Relaxed surfaces of ZrS3 (P21/m)

Miller indices refer to the conventional cell with roughly a = 5.2 Å, b = 3.7 Å, c = 9.2 Å, beta = 97.4°. A slab's termination, or an adsorbate's site, needn't be the most stable one. Unless it was free, the lattice is the bulk crystal's, which may come from another functional.

A (001) slab (6 S and 2 Zr atoms), relaxed in r2SCAN+rVV10:
8
Lattice="3.6369 0 0 0 5.1471 0 0 0 20.9292" pbc="T T F"
S 2.728 0.831 7.511
S 2.728 2.899 7.513
Zr 0.909 1.865 9.081
S 0.909 4.44 9.981
S 2.728 1.866 10.949
Zr 2.728 4.44 11.848
S 0.909 0.328 13.418
S 0.909 3.406 13.416

A (001) slab with H added as an adsorbate (1 H, 12 S and 4 Zr atoms, net moment 0.3 μB), relaxed in r2SCAN+rVV10 with the first 8 atoms held:
17
Lattice="3.6369 5.1471 0 -3.6369 5.1471 0 0 0 20.9292" pbc="T T F"
S -0.909 2.899 6.263
S -0.909 5.978 6.261
S 2.728 5.978 6.261
S -0.909 8.046 6.263
Zr 0.909 1.865 7.831
Zr 0.909 7.012 7.831
S -2.728 4.44 8.731
S 0.909 4.44 8.731
S -0.914 1.864 9.678
S -0.903 7.011 9.678
Zr -0.926 4.431 10.628
Zr 2.745 4.431 10.628
S 0.91 3.252 12.036
S 0.91 5.866 12.04
S -2.727 5.604 12.122
S 0.91 8.538 12.195
H 0.909 5.557 13.348

A (001) slab with H added as an adsorbate (1 H, 12 S and 4 Zr atoms, net moment 0.8 μB), relaxed in r2SCAN+rVV10 with the first 8 atoms held:
17
Lattice="3.6369 5.1471 0 -3.6369 5.1471 0 0 0 20.9292" pbc="T T F"
S -0.909 2.899 6.263
S -0.909 5.978 6.261
S 2.728 5.978 6.261
S -0.909 8.046 6.263
Zr 0.909 1.865 7.831
Zr 0.909 7.012 7.831
S -2.728 4.44 8.731
S 0.909 4.44 8.731
S -0.925 1.874 9.742
S -0.942 7.031 9.747
Zr -0.847 4.443 10.496
Zr 2.704 4.499 10.627
S 0.939 3.474 12.238
S 0.691 5.524 12.198
S 0.947 8.686 12.229
S -3.217 5.474 12.762
H 3.16 5.19 13.751

A (001) slab (12 S and 4 Zr atoms), relaxed in r2SCAN+rVV10 with the first 8 atoms held:
16
Lattice="3.6369 5.1471 0 -3.6369 5.1471 0 0 0 20.9292" pbc="T T F"
S -0.909 2.899 6.263
S -0.909 5.978 6.261
S 2.728 5.978 6.261
S -0.909 8.046 6.263
Zr 0.909 1.865 7.831
Zr 0.909 7.012 7.831
S -2.728 4.44 8.731
S 0.909 4.44 8.731
S -0.908 1.866 9.699
S -0.909 7.013 9.699
Zr -0.909 4.441 10.598
Zr 2.728 4.441 10.598
S 0.91 3.406 12.165
S -2.727 5.475 12.167
S 0.91 5.476 12.168
S 0.91 8.552 12.165

A (001) slab (12 S and 4 Zr atoms), relaxed in HSE06+D4 with the first 8 atoms held:
16
Lattice="3.6369 5.1471 0 -3.6369 5.1471 0 0 0 20.9292" pbc="T T F"
S -0.909 2.899 6.263
S -0.909 5.978 6.261
S 2.728 5.978 6.261
S -0.909 8.046 6.263
Zr 0.909 1.865 7.831
Zr 0.909 7.012 7.831
S -2.728 4.44 8.731
S 0.909 4.44 8.731
S -0.909 1.866 9.678
S -0.909 7.013 9.678
Zr -0.909 4.439 10.57
Zr 2.728 4.439 10.57
S 0.909 3.409 12.116
S -2.728 5.469 12.117
S 0.909 5.469 12.117
S 0.909 8.556 12.116

A (001) slab with H added as an adsorbate (1 H, 12 S and 4 Zr atoms, net moment 1 μB), relaxed in HSE06+D4 with the first 8 atoms held:
17
Lattice="3.6369 5.1471 0 -3.6369 5.1471 0 0 0 20.9292" pbc="T T F"
S -0.909 2.899 6.263
S -0.909 5.978 6.261
S 2.728 5.978 6.261
S -0.909 8.046 6.263
Zr 0.909 1.865 7.831
Zr 0.909 7.012 7.831
S -2.728 4.44 8.731
S 0.909 4.44 8.731
S -0.914 1.863 9.666
S -0.904 7.01 9.666
Zr -0.916 4.43 10.593
Zr 2.735 4.43 10.593
S 0.909 3.242 11.955
S 0.909 5.826 12.004
S -2.728 5.534 12.093
S 0.909 8.589 12.161
H 0.909 5.414 13.282
